Relaxed structures: P21/c NdPO4(010) on Fm-3m CaF2(110)

2 cells of NdPO4(010) on 4 of CaF2(110), with [101] along [1-1-2]; the film is strained by +3.1% and −3.3% in the plane and −0.3% along its normal. The learned potential PET-MAD placed the film on the substrate, for up to three pairs of terminations. DFT then relaxed up to 6 Å on each side of the interface, with the rest of the substrate held and the rest of the film rigid, and the same atoms of each slab alone.

The interface (40 Ca, 80 F, 24 Nd, 96 O and 24 P atoms), relaxed in r2SCAN+rVV10:
264
Lattice="3.8374 5.4269 0 -11.5121 5.4269 0 0 0 53.76" pbc="T T F"
F 0.003 1.426 6.959
F -7.671 4 6.967
F -3.834 4 6.967
F 0.003 4 6.967
F -7.672 6.853 6.959
F -3.835 6.853 6.959
F 0.003 6.853 6.959
F -7.671 9.427 6.967
Ca -5.753 2.713 7.146
Ca -1.916 2.713 7.146
Ca -9.591 8.14 7.146
Ca -5.753 8.14 7.146
Ca 0.001 0 8.818
Ca -7.673 5.427 8.818
Ca -3.836 5.427 8.818
Ca 0.001 5.427 8.818
F -1.917 1.349 8.921
F -5.754 4.078 8.922
F -1.916 4.078 8.922
F 1.921 4.078 8.922
F -9.591 6.775 8.921
F -5.754 6.775 8.921
F -1.917 6.775 8.921
F -5.754 9.505 8.922
F 0.001 1.355 10.804
Ca -5.755 2.713 10.84
Ca -1.918 2.713 10.84
Ca 1.919 2.713 10.84
F -7.674 4.071 10.805
F -3.836 4.071 10.805
F 0.001 4.071 10.805
F -7.673 6.782 10.804
F -3.836 6.782 10.804
F 0.001 6.782 10.804
Ca -5.755 8.14 10.84
F -7.674 9.498 10.805
Ca 0 0 12.734
F -1.919 1.357 12.734
F -5.756 4.07 12.734
F -1.919 4.07 12.734
F 1.919 4.07 12.734
Ca -7.675 5.427 12.734
Ca -3.837 5.427 12.734
Ca 0 5.427 12.734
F -9.593 6.784 12.734
F -5.756 6.784 12.734
F -1.919 6.784 12.734
F -5.756 9.497 12.734
F 0 1.357 14.653
Ca -5.756 2.713 14.653
Ca -1.919 2.713 14.653
Ca 1.919 2.713 14.653
F -7.675 4.07 14.653
F -3.837 4.07 14.653
F 0 4.07 14.653
F -7.675 6.784 14.653
F -3.837 6.784 14.653
F 0 6.784 14.653
Ca -5.756 8.14 14.653
F -7.675 9.497 14.653
Ca 0 0 16.572
F -1.919 1.357 16.572
F -5.756 4.07 16.572
F -1.919 4.07 16.572
F 1.919 4.07 16.572
Ca -7.675 5.427 16.572
Ca -3.837 5.427 16.572
Ca 0 5.427 16.572
F -9.593 6.784 16.572
F -5.756 6.784 16.572
F -1.919 6.784 16.572
F -5.756 9.497 16.572
F 0 1.357 18.49
Ca -5.756 2.713 18.49
Ca -1.919 2.713 18.49
Ca 1.919 2.713 18.49
F -7.675 4.07 18.49
F -3.837 4.07 18.49
F 0 4.07 18.49
F -7.675 6.784 18.49
F -3.837 6.784 18.49
F 0 6.784 18.49
Ca -5.756 8.14 18.49
F -7.675 9.497 18.49
Ca -0.019 0.024 20.342
F -5.703 4.033 20.414
F 1.873 4.118 20.366
Ca -7.648 5.405 20.367
Ca -3.846 5.395 20.437
Ca -0.02 5.447 20.431
F -9.624 6.788 20.378
F -5.719 6.751 20.362
F -5.719 9.506 20.366
F -2.021 1.405 20.473
F -1.949 4.067 20.509
F -1.876 6.788 20.502
F -7.643 9.441 22.106
F -0.102 1.423 22.224
F -7.551 4.075 22.245
F -7.691 6.821 22.173
Ca 1.925 2.757 22.272
F -3.807 6.68 22.334
Ca -5.685 8.075 22.272
F -0.004 4.09 22.369
Ca -1.952 2.822 22.507
F -3.971 4.026 22.543
Ca -2.005 8.089 22.534
F 0.012 6.796 22.668
Ca -11.295 5.355 23.866
F -5.613 9.562 23.891
F 2.089 4.202 24.108
Ca -7.784 5.596 24.063
F -5.852 6.721 24.1
F -9.614 6.858 24.064
F -1.893 4.437 24.327
Ca 0.196 5.294 24.307
Ca -4.074 5.381 24.429
F -6.11 4.186 24.58
F -1.476 1.286 24.738
F -2.84 7.184 24.718
O -4.376 2.665 25.819
O -10.604 5.08 26.018
O 0.391 5.816 26.598
O -5.371 8.377 26.575
Nd -6.627 3.125 26.663
O -8.185 5.205 26.728
P -5.683 9.856 26.886
Nd -0.936 0.629 26.999
P -3.735 1.896 26.954
O 0.186 2.841 27.1
O -5.612 5.377 27.12
O -2.385 2.5 27.344
O -3.242 6.237 27.261
O 2.598 3.698 27.426
P 1.363 3.041 28.073
P -4.437 5.668 28.064
O -0.876 7.216 28.14
Nd -7.16 7.276 28.112
Nd -1.429 4.585 28.17
O -6.27 9.809 28.31
O -9.608 7.116 28.574
O -3.835 4.396 28.672
O -4.997 6.638 29.131
O 0.764 3.943 29.188
O -0.758 0.819 29.314
O -6.543 3.48 29.264
O -7.623 5.694 29.943
O -1.851 3.041 30.04
P -1.515 1.584 30.415
Nd -4.451 2.807 30.372
P -7.261 4.249 30.377
Nd -10.147 5.51 30.377
O -1.48 5.683 30.365
O -7.238 8.368 30.365
O 0.996 6.34 30.724
O -4.74 9.028 30.775
O -9.549 7.699 31.244
O -3.794 4.988 31.255
O -0.53 1.656 31.592
Nd 0.36 4.127 31.601
O -6.287 4.369 31.592
P -2.452 5.638 31.567
Nd -5.396 6.841 31.601
P -8.208 8.351 31.567
O 2.955 4.374 31.942
O -2.801 7.088 31.942
O -4.078 2.479 32.734
O -1.755 4.872 32.688
O -9.834 5.193 32.734
O -7.511 7.585 32.688
O 0.808 5.69 33.476
O -4.948 8.404 33.476
Nd -0.433 0.511 33.816
O 0.456 2.98 33.829
Nd -6.189 3.224 33.816
O -5.3 5.693 33.829
P -3.378 1.713 33.854
P -9.134 4.426 33.854
O -2.09 2.413 34.22
O -7.846 5.126 34.22
O -3.05 6.483 34.659
O -8.806 9.196 34.659
P 1.419 3.07 35.03
P -4.337 5.784 35.03
Nd -1.392 4.581 35.067
O -0.502 7.05 35.056
Nd -7.147 7.294 35.067
O -6.258 9.763 35.056
O -3.985 4.335 35.408
O -9.742 7.048 35.408
O -0.796 0.802 36.194
O -6.552 3.515 36.194
O 0.721 3.836 36.151
O -5.035 6.549 36.151
O -1.84 3.018 36.942
O -7.596 5.732 36.942
P -1.492 1.568 37.315
Nd -4.437 2.77 37.281
P -7.249 4.282 37.315
Nd -10.193 5.483 37.281
O -1.49 5.726 37.291
O -7.246 8.44 37.291
O 1.055 6.298 37.685
O -4.701 9.012 37.685
O -3.741 4.94 38.126
O -9.498 7.653 38.126
O -0.53 1.656 38.517
Nd 0.36 4.127 38.527
O -6.287 4.369 38.517
P -2.452 5.638 38.492
Nd -5.396 6.841 38.527
P -8.208 8.351 38.492
O 2.955 4.374 38.867
O -2.801 7.088 38.867
O -1.755 4.872 39.613
O -7.511 7.585 39.613
O -4.078 2.479 39.66
O -9.834 5.193 39.66
O 0.808 5.69 40.401
O -4.948 8.404 40.401
Nd -0.433 0.511 40.741
Nd -6.189 3.224 40.741
P -3.378 1.713 40.779
O 0.456 2.98 40.754
P -9.134 4.426 40.779
O -5.3 5.693 40.754
O -2.051 2.376 41.104
O -7.808 5.09 41.104
O -3.029 6.441 41.609
O -8.785 9.154 41.609
P 1.412 3.065 41.964
Nd -1.421 4.588 42.033
P -4.344 5.779 41.964
O -0.502 7.091 41.986
Nd -7.178 7.302 42.033
O -6.258 9.804 41.986
O -4.015 4.343 42.403
O -9.771 7.056 42.403
O 0.7 3.849 43.076
O -5.057 6.562 43.076
O -0.887 0.651 43.274
O -6.643 3.365 43.274
O -1.978 2.929 43.773
O -7.734 5.643 43.773
P -1.416 1.625 44.349
P -7.172 4.338 44.349
O -1.254 5.615 44.273
O -7.011 8.329 44.273
Nd -4.414 2.767 44.358
Nd -10.17 5.481 44.358
O 1.234 6.462 45.13
O -4.522 9.175 45.13
O -0.214 1.896 45.263
O -5.97 4.609 45.263
Nd 0.828 4.109 45.463
O -3.382 4.804 45.467
Nd -4.928 6.822 45.463
O -9.138 7.518 45.467
P -2.036 5.539 45.625
P -7.792 8.252 45.625
O -2.404 7.012 45.934
O -8.16 9.726 45.934
O -1.103 4.867 46.624
O -6.859 7.58 46.624

The strained slab of P21/c NdPO4(010) alone (24 Nd, 96 O and 24 P atoms), relaxed in r2SCAN+rVV10:
144
Lattice="3.8374 5.4269 0 -11.5121 5.4269 0 0 0 34.56" pbc="T T F"
O -4.805 2.491 6.99
O -10.561 5.204 6.99
O 0.365 5.765 7.654
O -5.391 8.479 7.655
P -3.85 1.815 7.967
P -9.606 4.529 7.967
Nd -0.977 0.538 8.096
O -2.489 2.541 8.094
Nd -6.732 3.252 8.096
O -8.245 5.254 8.094
O 0.08 2.732 8.27
O -5.676 5.446 8.27
O 2.482 3.63 8.44
O -3.274 6.343 8.44
P 1.285 3.005 9.184
Nd -1.47 4.571 9.193
P -4.471 5.718 9.184
Nd -7.226 7.285 9.193
O -0.772 7.146 9.325
O -6.528 9.859 9.325
O -3.89 4.411 9.742
O -9.646 7.125 9.742
O 0.718 3.961 10.266
O -5.038 6.674 10.266
O -0.826 0.758 10.413
O -6.582 3.472 10.413
O -1.906 2.986 11.062
O -7.662 5.7 11.062
P -1.562 1.552 11.512
Nd -4.453 2.783 11.469
P -7.318 4.266 11.512
Nd -10.209 5.497 11.469
O -1.53 5.657 11.472
O -7.286 8.371 11.472
O 0.956 6.322 11.867
O -4.8 9.036 11.867
O -3.844 4.979 12.361
O -9.6 7.692 12.361
O -0.58 1.651 12.697
Nd 0.311 4.123 12.707
O -6.336 4.365 12.697
P -2.502 5.633 12.672
Nd -5.445 6.836 12.707
P -8.258 8.347 12.672
O 2.906 4.37 13.047
O -2.85 7.083 13.047
O -4.128 2.475 13.84
O -1.804 4.867 13.793
O -9.884 5.188 13.84
O -7.56 7.581 13.793
O 0.758 5.686 14.581
O -4.998 8.399 14.581
Nd -0.483 0.507 14.921
O 0.406 2.975 14.934
Nd -6.239 3.22 14.921
O -5.35 5.689 14.934
P -3.428 1.709 14.959
P -9.184 4.422 14.959
O -2.14 2.409 15.325
O -7.896 5.122 15.325
O 2.657 3.765 15.765
O -3.099 6.479 15.765
P 1.37 3.066 16.135
P -4.386 5.779 16.135
Nd -1.441 4.577 16.172
O -0.552 7.045 16.162
Nd -7.197 7.29 16.172
O -6.308 9.759 16.162
O -4.035 4.331 16.514
O -9.791 7.044 16.514
O -0.846 0.797 17.299
O -6.602 3.511 17.299
O 0.672 3.832 17.256
O -5.084 6.545 17.256
O -1.889 3.014 18.047
O -7.646 5.728 18.047
P -1.542 1.564 18.421
Nd -4.487 2.765 18.386
P -7.298 4.277 18.421
Nd -10.243 5.479 18.386
O -1.539 5.722 18.396
O -7.295 8.435 18.396
O 1.005 6.294 18.79
O -4.751 9.008 18.79
O -3.791 4.936 19.231
O -9.547 7.649 19.231
O -0.58 1.651 19.622
Nd 0.311 4.123 19.632
O -6.336 4.365 19.622
P -2.502 5.633 19.598
Nd -5.445 6.836 19.632
P -8.258 8.347 19.598
O 2.906 4.37 19.972
O -2.85 7.083 19.972
O -1.804 4.867 20.718
O -7.56 7.581 20.718
O -4.128 2.475 20.765
O -9.884 5.188 20.765
O 0.758 5.686 21.506
O -4.998 8.399 21.506
Nd -0.483 0.507 21.846
Nd -6.239 3.22 21.846
P -3.428 1.709 21.884
O 0.406 2.975 21.86
P -9.184 4.422 21.884
O -5.35 5.689 21.86
O -2.101 2.372 22.209
O -7.857 5.085 22.209
O -3.078 6.437 22.715
O -8.835 9.15 22.715
P 1.362 3.061 23.069
Nd -1.471 4.584 23.138
P -4.394 5.774 23.069
O -0.552 7.087 23.091
Nd -7.227 7.297 23.138
O -6.308 9.8 23.091
O -4.064 4.338 23.508
O -9.82 7.052 23.508
O 0.65 3.845 24.181
O -5.106 6.558 24.181
O -0.937 0.647 24.379
O -6.693 3.361 24.379
O -2.027 2.925 24.879
O -7.783 5.638 24.879
O -1.304 5.611 25.378
O -7.06 8.325 25.378
P -1.466 1.62 25.454
Nd -4.463 2.763 25.463
P -7.222 4.334 25.454
Nd -10.22 5.476 25.463
O 1.184 6.458 26.235
O -4.572 9.171 26.235
O -0.263 1.892 26.369
O -6.019 4.605 26.369
Nd 0.778 4.104 26.568
O -3.432 4.8 26.572
Nd -4.977 6.818 26.568
O -9.188 7.513 26.572
P -2.085 5.534 26.731
P -7.841 8.248 26.731
O -2.453 7.008 27.039
O -8.209 9.721 27.039
O -1.153 4.863 27.73
O -6.909 7.576 27.73
